Relaxed structures from a DFT study of anatase TiO2 with 1 Al for Ti and 1 F for O in 16 formula units; lowest arrangement found, stress-free

They can include metastable forms, forms that only their symmetry keeps from distorting, and reference structures, such as a clean host or a free molecule. Many lattices were held, and may come from another functional. Learned potentials proposed many of the starting structures, and made any amorphous part.

A crystal, started in the anatase structure (AlTi15O31F), relaxed in PBEsol with the lattice free:
{"group": "Pm", "cell": {"a": 7.53, "b": 7.534, "c": 9.53, "beta": 90.02}, "sites": [["Al", "1a", 0.2535, 0, 0.497], ["F", "1a", 0.0061, 0, 0.5273], ["O", "1a", 0.0032, 0, 0.9562], ["O", "1a", 0.2447, 0, 0.698], ["O", "1a", 0.2517, 0, 0.2978], ["O", "1a", 0.4951, 0, 0.5368], ["O", "1a", 0.4986, 0, 0.9548], ["O", "1a", 0.7474, 0, 0.2906], ["O", "1a", 0.755, 0, 0.6987], ["O", "1b", 0.0014, 0.5, 0.9601], ["O", "1b", 0.2501, 0.5, 0.7097], ["O", "1b", 0.2505, 0.5, 0.2951], ["O", "1b", 0.4998, 0.5, 0.9579], ["O", "1b", 0.5009, 0.5, 0.5429], ["O", "1b", 0.7497, 0.5, 0.7089], ["O", "1b", 0.7502, 0.5, 0.2928], ["O", "1b", 0.999, 0.5, 0.5441], ["O", "2c", 0.0008, 0.2505, 0.2085], ["O", "2c", 0.248, 0.2482, 0.4613], ["O", "2c", 0.2505, 0.2474, 0.043], ["O", "2c", 0.5002, 0.2518, 0.2081], ["O", "2c", 0.5008, 0.2489, 0.7914], ["O", "2c", 0.7505, 0.2478, 0.0425], ["O", "2c", 0.7526, 0.2494, 0.458], ["O", "2c", 0.9987, 0.2506, 0.793], ["Ti", "1a", 0.0047, 0, 0.7597], ["Ti", "1a", 0.4963, 0, 0.75], ["Ti", "1a", 0.7284, 0, 0.4977], ["Ti", "1b", 0.2497, 0.5, 0.5001], ["Ti", "1b", 0.4994, 0.5, 0.7496], ["Ti", "1b", 0.7497, 0.5, 0.5005], ["Ti", "1b", 0.9999, 0.5, 0.7489], ["Ti", "2c", 0.0024, 0.2538, 0.0032], ["Ti", "2c", 0.2512, 0.2476, 0.2572], ["Ti", "2c", 0.4988, 0.2507, 0.0013], ["Ti", "2c", 0.7505, 0.2502, 0.2502]]}

A crystal, started in the anatase structure (AlTi15O31F), relaxed in r2SCAN+rVV10 with the lattice free:
{"group": "Pm", "cell": {"a": 7.535, "b": 7.542, "c": 9.502, "beta": 90.04}, "sites": [["Al", "1a", 0.2535, 0, 0.4971], ["F", "1a", 0.0067, 0, 0.5261], ["O", "1a", 0.0029, 0, 0.9563], ["O", "1a", 0.2446, 0, 0.6977], ["O", "1a", 0.2518, 0, 0.2981], ["O", "1a", 0.4947, 0, 0.536], ["O", "1a", 0.4983, 0, 0.9553], ["O", "1a", 0.7472, 0, 0.29], ["O", "1a", 0.755, 0, 0.6991], ["O", "1b", 0.0011, 0.5, 0.9606], ["O", "1b", 0.2502, 0.5, 0.7103], ["O", "1b", 0.2504, 0.5, 0.295], ["O", "1b", 0.4999, 0.5, 0.9584], ["O", "1b", 0.5009, 0.5, 0.5422], ["O", "1b", 0.7498, 0.5, 0.7094], ["O", "1b", 0.7504, 0.5, 0.2923], ["O", "1b", 0.9991, 0.5, 0.5435], ["O", "2c", 0.0009, 0.25, 0.2091], ["O", "2c", 0.2477, 0.2475, 0.4622], ["O", "2c", 0.2505, 0.2476, 0.0425], ["O", "2c", 0.5002, 0.2516, 0.2088], ["O", "2c", 0.5005, 0.2488, 0.7908], ["O", "2c", 0.7506, 0.2479, 0.042], ["O", "2c", 0.7531, 0.2492, 0.4586], ["O", "2c", 0.9992, 0.2505, 0.7923], ["Ti", "1a", 0.0042, 0, 0.759], ["Ti", "1a", 0.4951, 0, 0.7496], ["Ti", "1a", 0.7283, 0, 0.4976], ["Ti", "1b", 0.0002, 0.5, 0.7489], ["Ti", "1b", 0.2497, 0.5, 0.5], ["Ti", "1b", 0.4996, 0.5, 0.7497], ["Ti", "1b", 0.7497, 0.5, 0.5005], ["Ti", "2c", 0.0026, 0.2537, 0.003], ["Ti", "2c", 0.2513, 0.2471, 0.2578], ["Ti", "2c", 0.4987, 0.2506, 0.0013], ["Ti", "2c", 0.7508, 0.2501, 0.2501]]}

A crystal, started in the anatase structure (AlTi15O31F), relaxed in LDA with the lattice free:
{"group": "Pm", "cell": {"a": 7.473, "b": 7.477, "c": 9.44, "beta": 90.02}, "sites": [["Al", "1a", 0.2533, 0, 0.497], ["F", "1a", 0.0056, 0, 0.528], ["O", "1a", 0.0032, 0, 0.9567], ["O", "1a", 0.2448, 0, 0.6981], ["O", "1a", 0.251, 0, 0.2974], ["O", "1a", 0.4952, 0, 0.5362], ["O", "1a", 0.4984, 0, 0.9552], ["O", "1a", 0.7478, 0, 0.2902], ["O", "1a", 0.7547, 0, 0.6993], ["O", "1b", 0.0016, 0.5, 0.9602], ["O", "1b", 0.2501, 0.5, 0.7102], ["O", "1b", 0.2509, 0.5, 0.2947], ["O", "1b", 0.4995, 0.5, 0.9584], ["O", "1b", 0.501, 0.5, 0.5425], ["O", "1b", 0.7494, 0.5, 0.2925], ["O", "1b", 0.7498, 0.5, 0.7094], ["O", "1b", 0.9991, 0.5, 0.5436], ["O", "2c", 0.0007, 0.2512, 0.2089], ["O", "2c", 0.2474, 0.2479, 0.462], ["O", "2c", 0.2504, 0.247, 0.0429], ["O", "2c", 0.5003, 0.2515, 0.2086], ["O", "2c", 0.5009, 0.2489, 0.791], ["O", "2c", 0.7505, 0.2476, 0.042], ["O", "2c", 0.7538, 0.2493, 0.4585], ["O", "2c", 0.9985, 0.2504, 0.7925], ["Ti", "1a", 0.0044, 0, 0.759], ["Ti", "1a", 0.4965, 0, 0.7494], ["Ti", "1a", 0.7293, 0, 0.4974], ["Ti", "1b", 0.0001, 0.5, 0.7492], ["Ti", "1b", 0.2497, 0.5, 0.5002], ["Ti", "1b", 0.4996, 0.5, 0.7497], ["Ti", "1b", 0.75, 0.5, 0.5007], ["Ti", "2c", 0.0021, 0.2534, 0.003], ["Ti", "2c", 0.251, 0.2477, 0.257], ["Ti", "2c", 0.4988, 0.2504, 0.0012], ["Ti", "2c", 0.7505, 0.2503, 0.2501]]}
